Relaxed structures from a DFT study of these cases:
- bulk polar (Pca21) HfO2; stress-free
- bulk rock-salt ZrN; stress-free
- a shorted capacitor of polar (Pca21) HfO2 (001) between Zr-ended ZrN(111) electrodes; 8 cation planes thick, rock-salt ZrN strained to fit the film, abrupt single-domain model

They can include metastable forms, forms that only their symmetry keeps from distorting, and reference structures, such as a clean host or a free molecule. Many lattices were held, and may come from another functional. Learned potentials proposed many of the starting structures, and made any amorphous part.

A periodic stack of film and electrode (32 Hf, 18 N, 64 O and 24 Zr atoms), relaxed in r2SCAN+rVV10 with its third lattice vector free:
138
Lattice="5.2214 0 0 0 10.0236 0 1.008 -0.7846 31.1223" pbc="T T T"
O 3.423 0.989 0.75
O 0.804 1.555 0.736
O 3.298 5.953 0.725
O 0.691 6.614 0.718
O 1.327 3.996 1.036
O 3.94 8.566 1.047
O 3.946 3.536 1.164
O 1.338 9.032 1.169
Hf 2.725 -0.047 2.43
Hf 0.11 2.58 2.423
Hf 2.704 4.935 2.423
Hf 0.098 7.624 2.425
O 4.475 0.93 3.201
O 1.862 1.605 3.194
O 4.443 5.94 3.167
O 1.831 6.618 3.171
O 1.141 3.959 3.649
O 3.756 3.584 3.691
O 3.756 8.597 3.656
O 1.149 8.974 3.697
Hf 4.988 4.942 4.94
Hf 2.377 7.616 4.944
Hf 5.001 -0.072 4.963
Hf 2.39 2.604 4.958
O 3.254 0.917 5.686
O 0.643 1.614 5.683
O 3.249 5.927 5.668
O 0.639 6.631 5.672
O 3.95 3.576 6.214
O 1.335 3.975 6.199
O 3.945 8.581 6.208
O 1.338 8.98 6.223
Hf 2.73 -0.075 7.474
Hf 5.338 2.607 7.471
Hf 2.727 4.94 7.466
Hf 5.34 7.618 7.47
O 4.476 0.91 8.194
O 1.868 1.62 8.185
O 4.476 5.923 8.179
O 1.863 6.635 8.189
O 3.779 3.574 8.731
O 1.17 3.972 8.727
O 3.782 8.582 8.743
O 1.171 8.984 8.749
Hf 4.994 -0.079 9.996
Hf 2.392 2.602 9.985
Hf 5.001 4.942 9.983
Hf 2.382 7.623 9.994
O 3.254 0.908 10.722
O 0.634 1.619 10.689
O 3.243 5.923 10.684
O 0.64 6.638 10.714
O 3.948 3.574 11.24
O 1.336 3.97 11.238
O 3.942 8.58 11.279
O 1.332 8.986 11.284
Hf 2.745 -0.087 12.529
Hf 5.349 2.606 12.492
Hf 2.739 4.938 12.491
Hf 5.353 7.629 12.527
O 1.871 1.629 13.191
O 4.486 5.907 13.179
O 4.474 0.915 13.285
O 1.862 6.63 13.277
O 3.843 3.537 13.749
O 1.234 4.003 13.748
O 3.818 8.566 13.825
O 1.206 9 13.833
Hf 2.34 2.634 15.007
Hf 4.954 4.91 15.006
Hf 4.931 -0.105 15.096
Hf 2.31 7.644 15.096
O 1.265 1.044 15.787
O 3.877 6.501 15.763
O 3.813 1.441 15.982
O 1.206 6.103 15.969
O 0.839 3.529 16.167
O 3.445 4.019 16.162
O 0.93 8.634 16.382
O 3.54 8.932 16.353
Hf 2.341 0.291 17.326
Hf 4.915 7.22 17.351
Hf 4.594 2.819 17.567
Hf 1.998 4.76 17.567
O 3.832 1.053 18.661
O 1.219 6.555 18.65
O 1.255 -0.408 18.887
O 3.854 8.081 18.871
Zr 2.814 2.932 20.018
Zr 5.408 4.715 19.98
Zr 2.892 6.413 20.144
Zr 5.508 1.23 20.179
Zr 2.969 -0.392 20.273
Zr 5.573 8.026 20.258
N 1.107 2.983 21.429
N 3.716 4.628 21.421
N 3.761 1.318 21.494
N 1.15 6.301 21.495
N 1.18 -0.366 21.571
N 3.79 7.99 21.575
Zr 1.961 4.623 22.731
Zr 4.588 2.964 22.758
Zr 4.585 6.303 22.804
Zr 4.596 -0.353 22.894
Zr 1.997 1.298 22.852
Zr 1.974 7.99 22.872
N 2.815 2.977 24.141
N 5.432 4.64 24.122
N 2.82 6.289 24.143
N 2.801 -0.362 24.228
N 5.415 1.311 24.196
N 5.42 7.997 24.198
Zr 1.026 2.967 25.506
Zr 3.653 4.621 25.463
Zr 1.048 6.332 25.482
Zr 1.039 -0.35 25.613
Zr 3.635 1.315 25.582
Zr 3.655 8.018 25.552
N 1.854 4.649 26.766
N 4.464 6.311 26.768
N 4.502 -0.347 26.931
N 1.896 1.293 26.932
N 4.475 2.968 26.854
N 1.864 7.997 26.857
Zr 5.296 4.657 28.084
Zr 2.687 6.288 28.095
Zr 2.735 3.031 28.171
Zr 5.348 7.909 28.202
Zr 2.758 -0.437 28.299
Zr 5.363 1.343 28.267
O 1.822 4.674 29.423
O 4.442 6.252 29.431
O 4.528 3.159 29.669
O 1.902 7.792 29.683
Hf 3.442 1.747 31.033
Hf 6.051 9.233 31.032
Hf 5.978 4.174 31.098
Hf 3.379 6.834 31.09
